Relaxed surfaces of Ni2SiO4 (Fd-3m)

Miller indices refer to the conventional cell with roughly a = 8.0 Å. A slab's termination, or an adsorbate's site, needn't be the most stable one. Unless it was free, the lattice is the bulk crystal's, which may come from another functional.

A (210) slab (24 Ni, 48 O and 12 Si atoms), relaxed in r2SCAN+U with the first 34 atoms held:
84
Lattice="8.0573 0 0 4.0286 9.0083 0 0 0 24.7899" pbc="T T F"
O 8.108 7.184 10.525
O 1.963 2.634 10.616
Ni 4.029 2.702 10.593
O 6.094 2.771 10.571
Ni 6.043 7.207 10.593
O 3.978 7.229 10.662
Si 1.007 1.351 11.044
O 8.006 4.481 11.426
Ni 4.029 0 11.494
O 1.963 0.068 11.471
Ni 2.014 4.504 11.494
O 10.123 8.94 11.517
O 4.08 4.527 11.563
Si 11.079 7.657 11.945
O 8.108 1.779 12.327
Ni 6.043 1.802 12.395
O 5.992 6.237 12.418
Ni 8.057 6.306 12.395
O 10.123 6.374 12.372
O 3.978 1.824 12.463
Si 5.036 4.955 12.845
O 3.978 8.085 13.227
O 2.065 3.535 13.319
Ni 8.057 3.603 13.296
O 5.992 3.672 13.273
Ni 6.043 8.107 13.296
O 8.108 8.13 13.364
Si 3.021 2.252 13.746
O 4.08 5.382 14.128
O 5.992 0.832 14.219
Ni 8.057 0.901 14.197
O 2.065 0.969 14.174
Ni 10.072 5.405 14.197
O 8.006 5.428 14.265
O 5.954 4.431 6.831
O 3.772 0.328 6.954
Ni 9.016 8.011 7.085
Si 5.342 3.317 7.712
O 6.084 1.9 7.844
Ni 6.177 6.204 7.799
O 1.893 1.797 7.939
O 4.257 6.434 7.918
O 8.249 6.434 7.885
Ni 8.038 1.903 8.061
Si 2.92 0.559 8.304
O 4.049 3.56 8.652
O 6.104 8.211 8.728
Ni 1.94 3.573 8.802
O 10.026 8 8.774
Ni 4.066 8.06 8.813
O 8.007 3.64 8.908
Si 9.078 6.702 9.271
O 3.949 0.913 9.6
Ni 6.006 0.856 9.637
O 10.041 5.421 9.649
Ni 4.058 5.457 9.61
O 6.134 5.322 9.691
O 8.08 0.908 9.779
Si 7.063 4.051 10.166
Si 9.102 8.543 14.602
O 3.974 2.729 14.995
Ni 6.098 2.819 15.116
O 9.985 7.24 15.083
O 8.161 2.643 15.208
Ni 3.976 7.199 15.208
O 6.069 7.163 15.159
Si 7.049 5.881 15.592
O 8.144 8.919 15.915
Ni 4.15 4.533 15.964
O 6.127 4.624 15.981
Ni 6.057 8.956 15.97
O 7.994 0.063 16.13
Si 9.04 2.698 16.643
O 9.808 4.115 16.626
Ni 4.029 1.74 16.694
O 5.866 1.85 16.762
Ni 9.95 5.997 16.833
O 3.735 6.122 16.839
O 2.193 1.611 16.878
O 7.974 6.388 16.88
Si 7.06 0.878 17.275
Ni 8.754 8.012 17.543
O 8.055 2.081 17.824
O 10.29 8.775 18.173

A (310) slab (40 Ni, 80 O and 20 Si atoms), relaxed in r2SCAN+U:
140
Lattice="8.0573 0 0 0 12.7396 0 0 0 27.8646" pbc="T T F"
O 1.965 0.325 6.896
Ni 1.361 11.4 7.237
O 5.536 6.731 7.312
O 7.861 8.027 7.368
O 0.334 2.267 7.555
Si 1.106 1.003 8.084
Si 6.884 6.998 8.113
Ni 7.474 3.713 8.217
O 5.627 3.854 8.239
O 2.447 10.248 8.185
Ni 1.046 8.952 8.28
O 0.13 12.36 8.556
O 7.885 5.723 8.679
Ni 4.363 7.333 8.728
O 4.263 12.056 8.854
Ni 6.2 12.291 8.93
O 3.698 5.545 8.967
Ni 1.813 5.867 9.033
O 2.085 1.357 9.397
Si 4.811 4.432 9.449
Si 3.305 10.869 9.448
Ni 4.136 1.26 9.461
O 6.15 7.696 9.502
O 6.123 1.338 9.583
O 1.903 7.731 9.554
O 4.18 9.597 9.993
O 3.91 3.179 10.108
O 0.148 9.503 10.078
Ni 1.915 3.189 10.228
O 7.961 3.156 10.161
Ni 6.17 9.547 10.2
O 5.836 5.059 10.648
O 2.208 11.438 10.585
Ni 0.141 11.478 10.617
Ni 7.903 5.094 10.73
Si 7.054 1.913 10.775
Si 1.001 8.27 10.828
O 6.115 11.503 10.795
O 1.92 5.122 10.882
O 0.009 0.698 11.316
O 4.14 0.55 11.405
Ni 2.079 0.63 11.354
Ni 5.934 6.986 11.378
O 0.011 7.077 11.371
O 3.906 6.919 11.461
Ni 4.044 8.874 11.933
Ni 4.008 2.526 12.032
O 6.087 2.508 11.976
Si 2.963 5.737 12.048
O 1.983 8.901 11.978
Si 5.108 12.09 12.009
O 1.927 2.559 12.125
O 6.135 8.961 12.106
O 3.9 4.495 12.625
Ni 5.967 4.457 12.635
O 0.005 10.765 12.648
Ni 2.081 10.834 12.626
O 4.15 10.872 12.59
O 8.045 4.377 12.702
O 6.046 12.686 13.231
O 2.124 0.008 13.336
Si 0.957 3.182 13.318
O 2.002 6.337 13.26
O 5.945 6.39 13.344
Ni 8.007 6.362 13.298
Si 7.096 9.577 13.299
Ni 0.053 12.732 13.288
O 0.044 1.942 13.921
Ni 6.055 1.903 13.925
O 4.073 8.243 13.938
Ni 2.027 8.282 13.933
O 8.026 8.354 13.901
O 3.997 1.831 13.958
O 1.916 3.795 14.515
Si 4.985 7.003 14.54
O 6.153 10.178 14.523
Si 3.067 0.609 14.56
Ni 3.978 3.823 14.561
O 6.031 3.849 14.599
O 2.018 10.239 14.628
Ni 4.082 10.193 14.57
Ni 1.938 5.729 15.223
O 7.929 5.69 15.234
O 4.016 5.809 15.157
Ni 6.109 12.091 15.233
O 4.034 12.16 15.212
O 0.121 12.053 15.269
O 5.956 7.626 15.734
O 2.106 1.225 15.753
Si 6.992 4.448 15.81
Ni 8.037 7.66 15.826
Si 1.08 10.835 15.849
Ni 0.015 1.312 15.925
O 6.012 1.285 15.881
O 2.059 7.677 15.883
O 7.935 3.267 16.399
O 4.039 3.109 16.488
Ni 1.905 3.2 16.479
O 4.037 9.488 16.543
O 0.111 9.636 16.454
Ni 6.107 9.555 16.504
Si 5.03 1.916 17.03
O 5.949 5.064 16.977
Ni 3.874 5.091 17.129
Si 3.026 8.273 17.083
O 2.086 11.422 17.064
O 1.808 5.126 17.21
Ni 4.169 11.447 17.241
O 6.236 11.487 17.274
Ni 5.944 6.996 17.63
Ni 2.141 0.638 17.658
O 3.933 7.029 17.699
O 4.177 0.683 17.78
O 7.939 7.007 17.751
O 0.151 0.589 17.866
O 5.931 2.455 18.305
O 2.094 8.847 18.276
O 2.122 2.489 18.354
Si 0.782 5.753 18.409
Ni 0.107 8.926 18.398
Si 7.333 12.056 18.411
O 6.113 8.828 18.463
Ni 5.842 4.319 18.825
O 7.726 4.641 18.892
Ni 2.171 10.634 18.928
O 0.234 10.869 19.005
Ni 0.333 2.851 19.123
O 3.855 4.461 19.181
O 4.157 10.565 19.302
Ni 5.073 1.233 19.578
O 1.599 6.33 19.62
Ni 3.446 6.472 19.642
Si 2.854 3.186 19.745
O 6.474 12.678 19.674
Si 5.133 9.183 19.776
O 4.361 7.919 20.305
O 3.83 2.156 20.49
O 1.504 3.451 20.544
Ni 5.387 11.526 20.62
O 5.992 9.862 20.964
